Relaxed crystal structures

La4Y2O9 (C2/m), relaxed in PBE:
{"group": "C2/m", "cell": {"a": 14.826, "b": 3.662, "c": 9.098, "beta": 101.87}, "sites": [["La", "4i", 0.1337, 0.5, 0.4907], ["La", "4i", 0.1876, 0.5, 0.1343], ["Y", "4i", 0.4702, 0.5, 0.1828], ["O", "4i", 0.1209, 0, 0.2759], ["O", "4i", 0.3289, 0.5, 0.0395], ["O", "4i", 0.2884, 0.5, 0.3823], ["O", "4i", 0.468, 0, 0.3291], ["O", "2b", 0, 0.5, 0]]}

LaO (Fm-3m), relaxed in PBE:
{"group": "Fm-3m", "cell": {"a": 5.163}, "sites": [["La", "4a", 0, 0, 0], ["O", "4b", 0.5, 0.5, 0.5]]}

La2YbO4 (R-3m), relaxed in PBE:
{"group": "R-3m", "cell": {"a": 3.817, "c": 27.1}, "sites": [["Yb", "3a", 0, 0, 0], ["La", "6c", 0, 0, 0.2267], ["O", "6c", 0, 0, 0.1331], ["O", "6c", 0, 0, 0.38]]}

CaLa2O4 (R-3m), relaxed in PBE:
{"group": "R-3m", "cell": {"a": 3.826, "c": 26.971}, "sites": [["Ca", "3a", 0, 0, 0], ["La", "6c", 0, 0, 0.2268], ["O", "6c", 0, 0, 0.1329], ["O", "6c", 0, 0, 0.3812]]}

La4PtO5 (P-3m1), relaxed in PBE:
{"group": "P-3m1", "cell": {"a": 3.993, "c": 13.359}, "sites": [["O", "1a", 0, 0, 0], ["La", "2d", "1/3", "2/3", 0.1126], ["O", "2d", "1/3", "2/3", 0.8391], ["O", "2d", "1/3", "2/3", 0.2954], ["La", "2d", "1/3", "2/3", 0.6549], ["Pt", "1b", 0, 0, 0.5]]}

La2ScO4 (Cmce), relaxed in PBE:
{"group": "Cmce", "cell": {"a": 5.616, "b": 12.838, "c": 5.835}, "sites": [["Sc", "4a", 0, 0, 0], ["La", "8f", 0, 0.3493, 0.0046], ["O", "8e", 0.25, 0.0331, 0.25], ["O", "8f", 0, 0.1659, 0.9186]]}
